Relaxed crystal structures

AlBO3 (Pbca), relaxed in r2SCAN:
{"group": "Pbca", "cell": {"a": 16.558, "b": 7.934, "c": 4.707}, "sites": [["Al", "8c", 0.3748, 0.6486, 0.8578], ["Al", "8c", 0.3785, 0.4619, 0.3436], ["B", "8c", 0.2733, 0.3352, 0.0522], ["B", "8c", 0.4722, 0.3321, 0.8082], ["O", "8c", 0.1833, 0.3414, 0.0281], ["O", "8c", 0.312, 0.4977, 0.0377], ["O", "8c", 0.3023, 0.2128, 0.8471], ["O", "8c", 0.5632, 0.3402, 0.806], ["O", "8c", 0.4321, 0.4745, 0.6828], ["O", "8c", 0.4488, 0.1841, 0.6265]]}

AlBO3 (P21/c), relaxed in r2SCAN:
{"group": "P2_1/c", "cell": {"a": 8.741, "b": 7.925, "c": 4.699, "beta": 108.53}, "sites": [["Al", "4e", 0.2487, 0.6478, 0.2082], ["Al", "4e", 0.2585, 0.0369, 0.2017], ["B", "4e", 0.0468, 0.3336, 0.3042], ["B", "4e", 0.5557, 0.8322, 0.2228], ["O", "4e", 0.8665, 0.3398, 0.1933], ["O", "4e", 0.1244, 0.495, 0.315], ["O", "4e", 0.1047, 0.2911, 0.6326], ["O", "4e", 0.3739, 0.8401, 0.1177], ["O", "4e", 0.6349, 0.9753, 0.396], ["O", "4e", 0.6028, 0.6843, 0.4324]]}
